Relaxed point defects in PrSrInS4 (Pnma)

Each is one defect in a periodic cell, named by the atoms that it adds and removes. Nearby atoms may have rearranged, and its site needn't be the most stable one. Unless it was free, the lattice is the bulk crystal's, which may come from another functional.

One S vacancy (In12Pr12S47Sr12, charge +2), relaxed in r2SCAN+rVV10:
83
Lattice="11.6101 0 0 0 11.8966 0 0 0 14.5097" pbc="T T T"
S 1.578 2.958 0.26
S 1.581 6.939 0.258
S 1.578 10.916 0.261
Sr 7.105 0.992 1.35
S 4.875 2.9 1.409
S 4.852 6.94 1.383
S 4.876 10.983 1.408
Sr 7.015 4.956 1.498
Sr 7.015 8.925 1.495
In 10.892 2.973 1.576
In 10.928 6.94 1.609
In 10.893 10.903 1.579
Pr 2.902 0.992 2.12
Pr 3.019 4.949 2.221
Pr 3.025 8.933 2.227
S 8.62 2.948 2.881
S 8.668 6.942 2.862
S 8.615 10.932 2.882
S 0.077 0.99 3.009
S 0.141 4.933 2.968
S 0.147 8.944 2.969
S 5.959 4.954 4.303
S 5.954 8.931 4.294
S 2.961 2.926 4.373
S 2.874 6.938 4.369
S 2.961 10.962 4.374
Pr 9.035 0.99 4.975
Pr 8.84 4.945 5.003
Pr 8.836 8.937 5.006
In 5.132 6.946 5.624
Sr 1.29 0.994 5.784
Sr 1.245 4.961 5.753
Sr 1.247 8.92 5.753
S 10.714 2.992 5.923
In 4.993 3.186 5.877
S 10.662 6.942 5.878
In 4.993 10.695 5.877
S 10.714 10.886 5.927
S 7.364 2.832 6.772
S 7.363 11.071 6.756
S 7.352 6.95 7.071
S 4.25 0.995 7.299
S 4.182 5.001 7.52
S 4.177 8.887 7.524
S 0.983 0.992 8.641
S 0.943 4.955 8.63
S 0.942 8.923 8.629
In 6.527 0.993 8.723
Sr 10.38 6.94 8.737
Sr 10.424 2.969 8.781
Sr 10.424 10.909 8.783
In 6.458 5.031 8.896
In 6.451 8.842 8.905
Pr 2.751 2.989 9.566
Pr 2.695 6.939 9.595
Pr 2.746 10.889 9.569
S 8.731 0.989 10.066
S 5.637 2.961 10.11
S 8.721 4.955 10.085
S 8.718 8.923 10.086
S 5.635 10.92 10.106
S 5.565 6.936 10.269
S 11.476 2.974 11.569
S 11.472 6.94 11.552
S 11.481 10.911 11.571
S 2.954 0.992 11.685
S 2.92 4.947 11.711
S 2.921 8.93 11.711
Pr 8.617 2.977 12.246
Pr 8.62 10.903 12.249
Pr 8.612 6.941 12.285
In 0.694 0.996 12.951
S 6.77 0.99 13.047
Sr 4.626 2.973 13.009
In 0.664 4.967 12.97
Sr 4.591 6.939 13.045
In 0.666 8.915 12.97
Sr 4.626 10.905 13.008
S 6.773 4.949 13.129
S 6.774 8.931 13.128
S 9.997 0.991 14.295
S 10.006 4.953 14.285
S 10.008 8.933 14.285

One S vacancy (In12Pr12S47Sr12, charge -2), relaxed in r2SCAN+rVV10:
83
Lattice="11.6101 0 0 0 11.8966 0 0 0 14.5097" pbc="T T T"
S 1.548 2.968 0.211
S 1.564 6.955 0.228
S 1.57 10.903 0.221
S 4.844 2.923 1.415
S 4.826 6.952 1.368
S 4.869 10.962 1.407
Sr 7.059 1.001 1.468
In 10.849 2.983 1.579
Sr 6.976 4.974 1.597
In 10.899 6.964 1.586
Sr 7.013 8.903 1.557
In 10.879 10.894 1.588
Pr 2.842 1.015 2.133
Pr 2.956 4.957 2.207
Pr 3.001 8.949 2.241
S 0.116 4.967 2.929
S 8.691 6.947 2.895
S 8.631 10.925 2.916
S 0.041 0.993 2.971
S 8.594 2.957 2.952
S 0.168 8.938 2.965
S 2.752 2.983 4.198
S 6.014 8.923 4.349
S 2.96 10.979 4.291
S 6.03 5.039 4.383
S 2.887 6.947 4.355
In 5.646 11.499 4.572
Pr 8.948 0.984 5.097
Pr 8.831 4.958 5.093
Pr 8.835 8.936 5.079
In 5.196 2.743 5.547
Sr 1.28 4.958 5.747
In 5.122 6.975 5.747
Sr 1.381 1.004 5.8
Sr 1.351 8.961 5.777
S 10.788 2.97 5.853
S 10.722 6.963 5.889
S 10.796 10.911 5.85
S 7.564 10.992 7.023
S 7.676 2.949 7.128
S 7.473 6.965 7.075
S 4.205 4.963 7.565
S 4.157 8.757 7.59
S 4.067 0.979 7.755
S 0.95 4.948 8.623
S 0.93 8.909 8.638
S 0.901 0.966 8.66
In 6.471 0.973 8.75
Sr 10.367 2.963 8.729
Sr 10.341 10.898 8.715
In 6.472 4.921 8.842
Sr 10.389 6.929 8.753
In 6.449 8.91 8.805
Pr 2.81 2.935 9.484
Pr 2.815 6.919 9.479
Pr 2.8 10.896 9.485
S 8.725 0.976 10.146
S 8.732 4.954 10.136
S 8.715 8.906 10.116
S 5.687 10.882 10.232
S 5.709 2.95 10.273
S 5.721 6.914 10.281
S 11.392 2.965 11.562
S 11.373 6.929 11.59
S 11.384 10.887 11.58
S 2.893 0.97 11.684
S 2.889 4.941 11.684
S 2.893 8.902 11.676
Pr 8.517 2.963 12.233
Pr 8.521 10.889 12.229
Pr 8.504 6.926 12.251
In 0.625 0.983 12.91
In 0.626 4.942 12.929
In 0.638 8.908 12.936
Sr 4.55 2.965 13.031
Sr 4.553 6.924 13.017
Sr 4.552 10.884 13.022
S 6.698 0.971 13.152
S 6.714 4.937 13.222
S 6.709 8.917 13.196
S 9.941 0.996 14.294
S 9.964 4.918 14.285
S 9.964 8.914 14.305

One S vacancy (In12Pr12S47Sr12, charge +1, atomic moments summing to 0.5 μB), loosely relaxed in r2SCAN+rVV10:
83
Lattice="11.6101 0 0 0 11.8966 0 0 0 14.5097" pbc="T T T"
S 1.573 2.975 0.235
S 1.583 6.949 0.243
S 1.582 10.911 0.242
Sr 7.063 1.009 1.417
S 4.864 2.931 1.414
S 4.847 6.953 1.373
S 4.862 10.985 1.417
Sr 7.023 4.975 1.508
Sr 7.01 8.943 1.518
In 10.889 2.977 1.581
In 10.927 6.959 1.595
In 10.881 10.91 1.575
Pr 2.888 1.014 2.127
Pr 2.993 4.96 2.215
Pr 3.022 8.939 2.223
S 8.623 2.959 2.906
S 8.685 6.968 2.867
S 8.613 10.958 2.915
S 0.075 0.983 2.986
S 0.124 4.956 2.954
S 0.154 8.961 2.966
S 2.869 2.96 4.303
S 6.04 4.986 4.289
S 5.95 8.938 4.325
S 2.887 6.959 4.367
S 2.967 10.976 4.385
Pr 8.971 1.032 5.045
Pr 8.864 4.97 5.023
Pr 8.83 8.946 5.021
In 5.173 2.938 5.626
In 5.147 6.909 5.644
Sr 1.28 4.968 5.745
Sr 1.284 1.015 5.776
Sr 1.252 8.941 5.753
S 10.75 3.006 5.874
S 10.682 6.96 5.879
In 5.001 10.737 5.891
S 10.697 10.911 5.915
S 7.36 11.079 6.813
S 7.536 2.905 6.999
S 7.393 6.979 7.068
S 4.252 4.861 7.417
S 4.188 0.907 7.468
S 4.194 8.863 7.517
S 0.952 0.998 8.642
S 0.958 4.953 8.621
S 0.948 8.923 8.628
Sr 10.377 2.977 8.738
Sr 10.382 6.937 8.744
In 6.517 1.008 8.768
In 6.473 4.951 8.824
Sr 10.408 10.91 8.779
In 6.459 8.828 8.911
Pr 2.79 2.967 9.498
Pr 2.722 6.929 9.547
Pr 2.772 10.906 9.524
S 8.732 0.983 10.104
S 8.711 4.965 10.106
S 8.724 8.919 10.106
S 5.651 2.958 10.182
S 5.566 6.877 10.215
S 5.669 10.895 10.154
S 11.44 2.977 11.557
S 11.449 6.948 11.558
S 11.445 10.903 11.577
S 2.931 0.992 11.666
S 2.907 4.943 11.667
S 2.918 8.922 11.671
Pr 8.583 2.977 12.248
Pr 8.601 6.934 12.291
Pr 8.582 10.906 12.259
In 0.671 0.999 12.926
In 0.656 4.96 12.936
Sr 4.591 2.978 13.02
Sr 4.566 6.933 13.024
In 0.672 8.921 12.954
Sr 4.594 10.899 13.016
S 6.743 0.99 13.103
S 6.751 4.957 13.142
S 6.752 8.915 13.142
S 9.988 0.999 14.292
S 10.002 4.953 14.28
S 10.005 8.937 14.293

One S vacancy (In12Pr12S47Sr12, charge -1, atomic moments summing to 0.6 μB), relaxed in r2SCAN+rVV10:
83
Lattice="11.6101 0 0 0 11.8966 0 0 0 14.5097" pbc="T T T"
S 1.558 2.966 0.223
S 1.57 6.943 0.235
S 1.579 10.902 0.223
S 4.844 2.919 1.413
S 4.829 6.947 1.376
S 4.863 10.967 1.415
Sr 7.056 0.996 1.464
In 10.851 2.98 1.572
Sr 6.985 4.962 1.571
In 10.903 6.945 1.588
Sr 7.006 8.908 1.556
In 10.879 10.891 1.58
Pr 2.855 1.002 2.139
Pr 2.984 4.952 2.226
Pr 2.994 8.947 2.24
S 8.6 2.95 2.942
S 0.129 4.947 2.945
S 8.68 6.936 2.893
S 8.624 10.924 2.921
S 0.05 0.996 2.971
S 0.148 8.931 2.966
S 2.859 2.957 4.296
S 2.933 10.964 4.301
S 5.991 5.011 4.372
S 2.892 6.941 4.367
S 6.008 8.98 4.352
In 5.555 11.538 4.749
Pr 8.942 0.971 5.085
Pr 8.836 4.955 5.066
Pr 8.84 8.929 5.069
In 5.13 2.938 5.734
Sr 1.265 4.951 5.748
In 5.129 7.016 5.727
Sr 1.34 0.989 5.786
Sr 1.332 8.946 5.774
S 10.755 2.967 5.876
S 10.713 6.949 5.892
S 10.781 10.898 5.858
S 7.552 2.918 7.018
S 7.557 10.974 7.038
S 7.45 6.949 7.053
S 4.231 4.931 7.524
S 4.127 1.033 7.618
S 4.157 8.757 7.587
S 0.964 4.943 8.622
S 0.94 8.913 8.639
S 0.93 0.963 8.651
Sr 10.394 2.953 8.746
Sr 10.351 10.895 8.721
In 6.491 0.939 8.751
Sr 10.403 6.932 8.756
In 6.456 8.91 8.793
In 6.478 4.942 8.862
Pr 2.818 2.938 9.476
Pr 2.81 6.927 9.488
Pr 2.816 10.889 9.458
S 8.73 0.979 10.132
S 8.739 4.944 10.108
S 8.709 8.905 10.109
S 5.708 2.937 10.234
S 5.665 10.886 10.211
S 5.707 6.923 10.275
S 11.394 2.969 11.573
S 11.376 6.926 11.594
S 11.39 10.891 11.578
S 2.903 0.968 11.66
S 2.898 4.939 11.674
S 2.891 8.906 11.665
Pr 8.524 2.96 12.236
Pr 8.505 6.927 12.244
Pr 8.536 10.889 12.238
In 0.639 0.983 12.909
In 0.64 4.946 12.938
In 0.638 8.91 12.934
Sr 4.554 2.96 13.023
Sr 4.549 6.926 13.021
Sr 4.55 10.886 13.022
S 6.708 0.969 13.145
S 6.716 4.936 13.2
S 6.715 8.918 13.189
S 9.955 0.988 14.296
S 9.972 4.927 14.301
S 9.974 8.93 14.316

One Sr vacancy (In12Pr12S48Sr11, charge -2), relaxed in r2SCAN+rVV10:
83
Lattice="11.6101 0 0 0 11.8966 0 0 0 14.5097" pbc="T T T"
S 1.592 2.965 0.228
S 1.601 6.94 0.21
S 1.59 10.909 0.229
S 4.845 2.957 1.364
S 4.846 6.942 1.364
S 4.846 10.927 1.365
Sr 7.011 0.994 1.514
Sr 7.01 4.957 1.503
Sr 7.011 8.923 1.504
In 10.939 2.942 1.593
In 10.931 6.938 1.558
In 10.935 10.934 1.594
Pr 3.045 4.931 2.308
Pr 3.046 8.951 2.309
Pr 2.97 0.992 2.386
S 8.677 2.995 2.829
S 8.69 6.939 2.832
S 8.671 10.888 2.832
S 0.182 4.956 2.917
S 0.182 8.921 2.916
S 0.101 0.989 3.005
S 6.036 0.996 4.321
S 5.944 4.972 4.302
S 5.944 8.913 4.303
S 2.866 2.947 4.426
S 2.83 6.941 4.438
S 2.865 10.937 4.429
Pr 8.952 0.992 4.983
Pr 8.802 4.957 5.04
Pr 8.803 8.919 5.038
In 5.093 2.956 5.668
In 5.088 6.942 5.69
In 5.095 10.934 5.659
Sr 1.189 4.845 5.754
Sr 1.19 9.036 5.754
S 10.594 3.024 5.883
S 10.666 6.938 5.863
S 10.59 10.852 5.887
S 7.36 3.016 7.021
S 7.393 6.943 7.018
S 7.354 10.87 7.018
S 4.293 0.993 7.525
S 4.198 4.975 7.507
S 4.195 8.892 7.511
S 1.021 0.992 8.498
S 0.954 4.97 8.631
S 0.954 8.911 8.632
Sr 10.458 2.941 8.731
Sr 10.394 6.941 8.729
Sr 10.459 10.939 8.735
In 6.495 0.99 8.821
In 6.496 4.94 8.817
In 6.492 8.937 8.816
Pr 2.793 2.942 9.425
Pr 2.794 10.939 9.424
Pr 2.804 6.94 9.476
S 8.744 0.991 10.095
S 8.759 4.944 10.099
S 8.756 8.935 10.098
S 5.665 2.981 10.232
S 5.677 6.938 10.209
S 5.663 10.898 10.232
S 2.931 0.99 11.634
S 11.444 2.973 11.563
S 2.925 4.946 11.634
S 11.448 6.94 11.554
S 2.925 8.931 11.633
S 11.445 10.909 11.565
Pr 8.584 2.975 12.257
Pr 8.594 6.941 12.255
Pr 8.585 10.905 12.258
In 0.689 0.992 12.938
In 0.684 4.955 12.942
In 0.684 8.923 12.942
Sr 4.567 2.97 13.009
Sr 4.569 6.939 12.997
Sr 4.565 10.909 13.01
S 6.748 0.99 13.146
S 6.746 4.962 13.143
S 6.745 8.917 13.143
S 9.991 0.992 14.239
S 9.995 8.917 14.249
S 9.997 4.966 14.25

One Sr vacancy (In12Pr12S48Sr11, charge -1, atomic moments summing to 0.7 μB), loosely relaxed in r2SCAN+rVV10:
83
Lattice="11.6101 0 0 0 11.8966 0 0 0 14.5097" pbc="T T T"
S 1.59 2.958 0.239
S 1.593 6.936 0.218
S 1.589 10.912 0.234
S 4.843 2.956 1.373
S 4.84 6.942 1.37
S 4.841 10.93 1.374
Sr 7.006 0.994 1.507
Sr 7.003 4.957 1.493
Sr 7 8.927 1.495
In 10.934 2.941 1.595
In 10.925 6.936 1.551
In 10.932 10.932 1.593
Pr 3.041 4.93 2.309
Pr 3.04 8.951 2.31
Pr 2.962 0.995 2.379
S 8.667 2.996 2.825
S 8.68 6.941 2.822
S 8.665 10.888 2.827
S 0.169 4.957 2.925
S 0.167 8.917 2.925
S 0.082 0.986 3.023
S 6.009 0.993 4.318
S 5.935 4.97 4.296
S 5.933 8.909 4.295
S 2.849 2.946 4.43
S 2.829 6.939 4.441
S 2.846 10.936 4.429
Pr 8.921 0.996 4.961
Pr 8.797 4.965 5.016
Pr 8.796 8.914 5.015
In 5.082 10.924 5.644
In 5.081 2.961 5.651
In 5.087 6.94 5.69
Sr 1.186 4.856 5.755
Sr 1.189 9.022 5.756
S 10.58 3.019 5.888
S 10.659 6.942 5.856
S 10.583 10.863 5.882
S 7.362 2.984 7.017
S 7.394 6.942 6.999
S 7.37 10.901 7.019
S 4.245 0.985 7.524
S 4.208 4.967 7.51
S 4.209 8.907 7.51
S 1.028 0.99 8.555
S 0.965 4.963 8.633
S 0.965 8.917 8.634
Sr 10.441 2.966 8.733
Sr 10.405 6.938 8.728
Sr 10.44 10.913 8.733
In 6.494 0.993 8.838
In 6.504 4.942 8.814
In 6.505 8.933 8.813
Pr 2.824 2.978 9.461
Pr 2.81 6.94 9.481
Pr 2.829 10.901 9.456
S 8.76 0.991 10.091
S 8.76 4.949 10.097
S 8.76 8.928 10.096
S 5.679 2.983 10.236
S 5.683 6.938 10.205
S 5.685 10.899 10.233
S 11.466 2.964 11.549
S 11.468 10.924 11.544
S 2.937 0.988 11.629
S 2.936 4.954 11.647
S 11.456 6.94 11.55
S 2.935 8.924 11.645
Pr 8.592 2.972 12.257
Pr 8.597 6.941 12.256
Pr 8.591 10.907 12.257
In 0.689 4.958 12.941
In 0.691 8.922 12.939
In 0.703 0.995 12.954
Sr 4.57 2.966 13.02
Sr 4.586 6.939 13.003
Sr 4.571 10.911 13.02
S 6.752 0.991 13.139
S 6.752 4.955 13.133
S 6.751 8.922 13.134
S 9.999 0.993 14.242
S 10.006 4.961 14.24
S 10.003 8.93 14.234

One Pr vacancy (In12Pr11S48Sr12, charge -3), relaxed in r2SCAN+rVV10:
83
Lattice="11.6101 0 0 0 11.8966 0 0 0 14.5097" pbc="T T T"
S 1.458 3.1 0.117
S 1.458 10.785 0.116
S 1.561 6.942 0.241
S 4.827 3.122 1.321
S 4.826 10.77 1.325
S 4.788 6.944 1.412
Sr 6.982 4.987 1.455
In 10.917 6.942 1.546
Sr 6.977 8.901 1.458
Sr 6.662 0.998 1.639
In 10.899 2.962 1.558
In 10.898 10.919 1.557
Pr 2.984 4.856 2.247
Pr 2.983 9.031 2.246
S 8.611 2.997 2.784
S 8.683 6.945 2.843
S 8.61 10.891 2.782
S 11.508 0.992 3.005
S 0.086 4.952 2.974
S 0.087 8.932 2.975
S 6.075 5.001 4.351
S 2.918 6.945 4.4
S 6.08 8.9 4.356
S 6.143 1.005 4.481
S 2.983 3.085 4.506
S 2.981 10.803 4.505
Pr 9.008 0.994 4.848
Pr 8.899 4.949 4.961
Pr 8.903 8.936 4.959
Sr 1.365 0.995 5.538
In 5.181 3.02 5.678
In 5.159 6.951 5.691
In 5.181 10.89 5.672
Sr 1.27 4.978 5.766
Sr 1.271 8.907 5.77
S 10.735 2.983 5.867
S 10.693 6.941 5.912
S 10.735 10.901 5.869
S 7.455 3.04 7.078
S 7.46 6.949 7.066
S 7.449 10.861 7.082
S 4.261 0.992 7.557
S 4.241 4.997 7.557
S 4.241 8.881 7.558
S 1.001 0.996 8.491
S 0.966 4.972 8.627
S 0.965 8.916 8.63
Sr 10.403 2.964 8.725
Sr 10.404 10.924 8.726
In 6.519 0.993 8.835
In 6.538 4.957 8.841
Sr 10.403 6.944 8.782
In 6.539 8.926 8.84
Pr 2.821 2.974 9.455
Pr 2.84 6.944 9.497
Pr 2.821 10.913 9.455
S 8.746 0.994 10.125
S 8.777 4.946 10.133
S 8.778 8.941 10.133
S 5.671 2.974 10.239
S 5.671 10.909 10.24
S 5.717 6.94 10.253
S 11.402 2.973 11.507
S 11.404 10.921 11.507
S 2.894 0.993 11.614
S 2.925 4.955 11.619
S 11.446 6.943 11.597
S 2.922 8.931 11.622
Pr 8.562 2.976 12.293
Pr 8.542 6.945 12.268
Pr 8.561 10.91 12.293
In 0.648 0.999 12.93
In 0.639 8.965 12.95
Sr 4.539 2.962 13.038
In 0.644 4.924 12.953
Sr 4.538 10.923 13.04
S 6.696 4.969 13.091
Sr 4.523 6.943 13.052
S 6.696 8.916 13.093
S 6.737 0.993 13.21
S 9.993 0.998 14.202
S 9.895 5.003 14.258
S 9.894 8.894 14.257

One In vacancy (In11Pr12S48Sr12, charge -3), relaxed in r2SCAN+rVV10:
83
Lattice="11.6101 0 0 0 11.8966 0 0 0 14.5097" pbc="T T T"
S 1.64 3.107 0.346
S 1.597 6.935 0.282
S 1.638 10.767 0.344
S 4.866 2.963 1.333
S 4.868 10.913 1.333
Sr 7.078 0.991 1.449
S 4.865 6.94 1.359
In 10.937 2.915 1.506
Sr 7.033 4.943 1.49
Sr 7.033 8.933 1.492
In 10.936 10.962 1.506
In 10.948 6.937 1.592
Pr 2.953 0.988 2.117
Pr 2.979 4.944 2.187
Pr 2.977 8.932 2.187
S 8.684 2.981 2.898
S 8.665 6.938 2.87
S 8.682 10.897 2.897
S 0.152 0.988 2.989
S 0.078 4.933 2.993
S 0.079 8.941 2.993
S 6.002 0.99 4.292
S 5.991 4.967 4.306
S 5.992 8.912 4.305
S 2.895 2.967 4.355
S 2.859 6.94 4.363
S 2.893 10.912 4.355
Pr 8.845 0.989 5.018
Pr 8.868 4.948 5.003
Pr 8.868 8.927 5.003
Sr 1.252 0.99 5.729
In 5.133 2.967 5.658
Sr 1.239 4.945 5.744
In 5.101 6.939 5.676
Sr 1.239 8.931 5.745
In 5.133 10.912 5.656
S 10.679 2.966 5.943
S 10.684 6.938 5.923
S 10.679 10.909 5.943
S 7.415 2.981 6.994
S 7.422 6.943 7.014
S 7.413 10.907 6.998
S 4.21 0.986 7.43
S 4.202 4.983 7.438
S 4.199 8.892 7.444
S 0.939 0.99 8.567
S 0.953 4.977 8.612
S 0.952 8.903 8.613
In 6.468 0.987 8.842
Sr 10.421 2.986 8.841
In 6.498 4.961 8.796
Sr 10.397 6.939 8.799
In 6.496 8.907 8.795
Sr 10.42 10.891 8.84
Pr 2.786 6.941 9.487
Pr 2.748 2.929 9.563
Pr 2.753 10.947 9.559
S 8.714 0.989 10.106
S 5.611 3.005 10.132
S 8.711 4.963 10.12
S 8.71 8.911 10.12
S 5.616 10.867 10.134
S 5.627 6.934 10.172
S 3.009 0.988 11.521
S 11.44 2.941 11.589
S 2.936 4.976 11.648
S 11.457 6.942 11.617
S 2.931 8.899 11.65
S 11.436 10.947 11.588
Pr 8.72 2.947 12.333
Pr 8.6 6.939 12.295
Pr 8.719 10.926 12.332
In 0.646 4.856 12.904
In 0.639 9.03 12.9
Sr 4.567 2.934 12.958
Sr 4.602 6.938 12.999
Sr 4.566 10.939 12.957
S 6.751 0.988 13.066
S 6.761 4.932 13.121
S 6.76 8.941 13.124
S 9.963 4.99 14.307
S 9.962 8.89 14.304
S 9.806 0.994 14.478

One In vacancy (In11Pr12S48Sr12, charge -2, atomic moments summing to 0.6 μB), relaxed in r2SCAN+rVV10:
83
Lattice="11.6101 0 0 0 11.8966 0 0 0 14.5097" pbc="T T T"
S 1.645 3.117 0.331
S 1.591 6.937 0.271
S 1.639 10.764 0.324
S 4.862 2.962 1.348
S 4.86 10.918 1.349
Sr 7.075 0.992 1.442
S 4.857 6.939 1.357
In 10.939 2.929 1.499
Sr 7.018 4.944 1.498
Sr 7.016 8.936 1.502
In 10.934 10.951 1.501
In 10.942 6.937 1.593
Pr 2.957 0.993 2.131
Pr 2.983 4.946 2.2
Pr 2.981 8.93 2.2
S 8.689 2.982 2.875
S 8.664 6.94 2.855
S 8.684 10.898 2.878
S 0.148 0.99 2.964
S 0.081 4.937 2.988
S 0.082 8.939 2.984
S 6.007 0.993 4.3
S 5.997 4.964 4.321
S 5.994 8.919 4.321
S 2.895 2.968 4.363
S 2.868 6.94 4.382
S 2.892 10.915 4.361
Pr 8.847 0.992 4.998
Pr 8.872 4.951 4.994
Pr 8.868 8.924 4.992
Sr 1.245 0.993 5.722
In 5.135 2.967 5.665
Sr 1.235 4.948 5.741
In 5.112 6.94 5.683
Sr 1.235 8.929 5.74
In 5.134 10.919 5.66
S 10.675 2.966 5.929
S 10.677 6.94 5.92
S 10.68 10.911 5.91
S 7.412 2.984 7.025
S 7.417 6.948 7.035
S 7.416 10.91 7.022
S 4.205 0.988 7.45
S 4.201 4.971 7.462
S 4.2 8.905 7.466
S 0.932 0.983 8.567
S 0.944 4.984 8.604
S 0.941 8.904 8.607
In 6.479 0.991 8.844
Sr 10.407 2.987 8.816
In 6.496 4.951 8.814
Sr 10.387 6.942 8.797
In 6.502 8.92 8.804
Sr 10.395 10.907 8.783
Pr 2.733 2.954 9.525
Pr 2.793 6.939 9.481
Pr 2.76 10.915 9.502
S 8.728 0.99 10.127
S 8.72 4.958 10.137
S 8.733 8.94 10.149
S 5.594 2.981 10.164
S 5.65 6.938 10.184
S 5.612 10.888 10.16
S 2.92 0.969 11.535
S 11.496 10.886 11.546
S 11.49 2.952 11.559
S 2.943 4.976 11.634
S 11.465 6.942 11.612
S 2.943 8.897 11.636
Pr 8.709 2.942 12.339
Pr 8.601 6.935 12.305
Pr 8.679 10.938 12.344
In 0.671 4.87 12.922
Sr 4.537 2.944 12.983
Sr 4.612 6.932 12.995
In 0.697 8.977 12.96
Sr 4.545 10.923 12.982
S 6.717 0.99 13.067
S 6.76 4.919 13.131
S 6.758 8.945 13.135
S 9.98 4.983 14.288
S 9.982 8.907 14.277
S 9.818 0.99 14.417

One interstitial S atom (In12Pr12S49Sr12, charge -2), relaxed in r2SCAN+rVV10:
85
Lattice="11.6101 0 0 0 11.8966 0 0 0 14.5097" pbc="T T T"
S 1.739 3.048 0.221
S 1.735 6.861 0.219
S 1.523 10.901 0.245
S 8.782 10.899 0.481
S 4.897 2.965 1.399
S 4.894 6.949 1.4
S 4.805 10.907 1.385
In 10.934 2.998 1.482
Sr 7.063 4.958 1.491
In 10.929 6.922 1.486
Sr 7.036 0.942 1.595
Sr 7.03 8.973 1.599
In 10.887 10.908 1.676
Pr 2.981 1.001 2.199
Pr 3.052 4.956 2.196
Pr 2.978 8.916 2.197
S 0.121 1.007 2.913
S 8.691 2.97 2.885
S 0.152 4.959 2.869
S 8.687 6.948 2.888
S 0.117 8.907 2.916
S 8.439 10.909 3.404
S 5.938 4.96 4.294
S 5.879 1.025 4.384
S 2.823 2.968 4.364
S 2.822 6.949 4.364
S 5.882 8.891 4.386
S 2.826 10.906 4.374
Pr 8.802 4.954 4.992
Pr 8.724 1.005 5.175
Pr 8.726 8.913 5.172
Sr 1.174 0.986 5.736
In 5.057 3.014 5.691
Sr 1.197 4.957 5.683
In 5.053 6.904 5.691
Sr 1.173 8.929 5.737
In 5.064 10.906 5.713
S 10.66 2.996 5.87
S 10.658 6.918 5.87
S 10.642 10.907 5.989
S 7.369 3.011 7.044
S 7.365 6.908 7.045
S 7.335 10.908 7.117
S 4.173 4.953 7.436
S 4.154 0.973 7.523
S 4.151 8.935 7.523
S 0.94 4.957 8.52
S 0.922 0.97 8.613
S 0.921 8.948 8.614
Sr 10.375 2.983 8.712
Sr 10.377 6.93 8.714
In 6.456 4.956 8.826
Sr 10.374 10.906 8.82
In 6.448 0.994 8.86
In 6.448 8.912 8.856
Pr 2.697 2.98 9.536
Pr 2.694 6.936 9.536
Pr 2.786 10.907 9.483
S 8.716 1.03 10.091
S 8.728 4.955 10.068
S 8.715 8.881 10.09
S 5.571 2.988 10.173
S 5.57 6.923 10.174
S 5.637 10.902 10.239
S 0.061 6.877 11.35
S 0.055 3.043 11.351
S 2.995 4.956 11.636
S 11.43 10.91 11.59
S 2.98 0.959 11.659
S 2.981 8.955 11.66
Pr 8.637 3.001 12.243
Pr 8.632 6.912 12.24
Pr 8.565 10.904 12.282
In 0.735 1.058 12.847
In 0.737 8.868 12.849
In 0.725 4.961 12.908
Sr 4.6 2.983 13.035
Sr 4.6 6.929 13.036
Sr 4.67 10.905 13.029
S 6.765 1.082 13.139
S 6.768 4.955 13.126
S 6.764 8.832 13.14
S 10.205 1.504 14.045
S 10.203 8.401 14.036
S 10.035 4.957 14.177

One interstitial S atom (In12Pr12S49Sr12, charge -1, atomic moments summing to 0.7 μB), loosely relaxed in r2SCAN+rVV10:
85
Lattice="11.6101 0 0 0 11.8966 0 0 0 14.5097" pbc="T T T"
S 9.228 10.939 0.089
S 1.731 3.015 0.219
S 1.727 6.879 0.22
S 1.533 10.899 0.211
Sr 7.214 0.932 1.449
S 4.983 2.955 1.381
S 4.984 6.964 1.382
Sr 7.221 8.99 1.441
S 4.925 10.91 1.362
Sr 7.149 4.958 1.464
In 10.961 3.035 1.594
In 10.954 6.878 1.588
In 10.976 10.898 1.872
Pr 3.119 1.009 2.24
Pr 3.149 4.957 2.216
Pr 3.121 8.91 2.24
S 0.248 1.04 2.946
S 0.245 4.958 2.915
S 0.251 8.863 2.949
S 8.707 2.98 2.965
S 8.701 6.937 2.966
S 8.643 10.906 3.213
S 5.915 1.007 4.281
S 5.931 4.961 4.259
S 5.918 8.909 4.277
S 2.855 2.974 4.376
S 2.858 6.942 4.376
S 2.86 10.907 4.381
Pr 8.754 1.01 5.149
Pr 8.78 4.956 5.063
Pr 8.755 8.904 5.147
In 5.09 2.996 5.649
In 5.091 6.926 5.648
In 5.109 10.906 5.638
Sr 1.226 4.957 5.736
Sr 1.213 0.989 5.762
Sr 1.214 8.925 5.763
S 10.666 2.988 5.908
S 10.665 6.925 5.909
S 10.66 10.906 5.957
S 7.343 2.996 7.012
S 7.342 6.923 7.01
S 7.337 10.906 7.039
S 4.165 4.95 7.45
S 4.156 0.98 7.488
S 4.155 8.927 7.49
S 0.928 0.972 8.635
S 0.945 4.957 8.588
S 0.928 8.944 8.636
In 6.417 1.014 8.799
Sr 10.408 2.994 8.755
In 6.417 4.957 8.823
Sr 10.409 6.919 8.755
In 6.416 8.896 8.798
Sr 10.4 10.905 8.8
Pr 2.73 2.972 9.531
Pr 2.728 6.943 9.534
Pr 2.789 10.906 9.477
S 8.684 1.049 9.999
S 8.692 4.957 10.044
S 8.685 8.86 10
S 5.584 2.98 10.193
S 5.581 6.934 10.194
S 5.639 10.903 10.214
S 11.494 2.995 11.507
S 11.498 6.926 11.507
S 2.869 0.958 11.649
S 2.915 4.954 11.629
S 2.863 8.954 11.652
S 11.251 10.907 11.664
Pr 8.295 10.903 12.001
Pr 8.532 3.013 12.221
Pr 8.54 6.904 12.226
In 0.608 1 12.96
Sr 4.506 2.975 13.045
In 0.668 4.958 12.962
Sr 4.504 6.937 13.044
In 0.602 8.918 12.969
Sr 4.522 10.904 13.037
S 6.679 1.052 13.085
S 6.693 4.959 13.111
S 6.678 8.86 13.083
S 9.949 4.951 14.216
S 9.995 1.587 14.293
S 9.99 8.333 14.298
